Relaxed point defects in YSi3 (I4/mmm)

Each is one defect in a periodic cell, named by the atoms that it adds and removes. Nearby atoms may have rearranged, and its site needn't be the most stable one. Unless it was free, the lattice is the bulk crystal's, which may come from another functional.

One interstitial Te atom (Si48TeY16), relaxed in r2SCAN with the lattice free:
65
Lattice="-7.332 7.3318 -0.0095 -0.0092 -7.3272 -10.7723 -14.6867 -14.6587 -21.5541" pbc="T T T"
Si -16.003 -15.92 -28.241
Si -20.553 -13.161 -28.241
Si -13.387 -18.204 -27.018
Si -18.286 -13.337 -27.019
Si -15.989 -13.238 -25.852
Si -16.009 -15.944 -25.824
Si -13.279 -15.948 -25.768
Y -18.309 -10.918 -25.182
Y -14.657 -14.57 -23.479
Si -19.724 -9.503 -22.872
Si -16.971 -9.538 -22.934
Si -16.949 -12.278 -22.831
Si -12.391 -12.32 -22.777
Si -14.832 -9.632 -21.759
Si -9.738 -14.575 -21.668
Si -12.251 -14.603 -21.625
Si -14.68 -12.164 -21.621
Si -16.988 -9.544 -20.478
Si -12.41 -12.476 -20.359
Si -9.571 -12.32 -20.438
Te -12.382 -9.509 -20.273
Y -14.649 -7.242 -19.892
Y -14.727 -10.944 -18.913
Y -18.279 -7.3 -18.947
Y -10.892 -10.999 -18.077
Si -8.725 -8.679 -17.46
Si -15.981 -5.91 -17.492
Si -13.298 -5.897 -17.468
Si -13.35 -8.541 -17.401
Si -8.549 -10.946 -16.237
Si -6.045 -10.935 -16.219
Si -11.014 -8.513 -16.245
Si -10.988 -5.989 -16.222
Si -7.235 -7.321 -15.89
Si -13.274 -5.891 -15.051
Si -8.908 -8.839 -14.888
Si -8.869 -5.686 -14.902
Si -5.675 -8.879 -14.759
Y -10.967 -3.588 -14.343
Y -11.031 -7.24 -13.54
Y -14.658 -3.693 -13.549
Y -7.327 -7.228 -12.897
Si -12.523 -2.032 -12.361
Si -5.012 -4.925 -12.152
Si -9.625 -4.93 -12.066
Si -9.562 -2.173 -12.004
Si -4.918 -7.064 -10.977
Si -7.307 -4.826 -10.895
Si -7.279 -2.313 -10.853
Si -2.386 -7.216 -10.84
Si -5.006 -4.907 -9.697
Si -5.002 -2.216 -9.665
Si -2.302 -4.916 -9.645
Si -9.405 -2.155 -9.587
Y -7.294 0.076 -9.002
Y -7.249 -3.617 -8.165
Y -10.937 0.163 -8.14
Y -3.64 -3.578 -7.322
Si -5.876 -1.342 -6.704
Si -8.689 1.47 -6.64
Si -1.225 -3.572 -5.44
Si -3.611 -1.182 -5.447
Si -5.707 1.681 -4.116
Y -3.521 0.099 -2.767
Y -7.306 3.803 -2.767
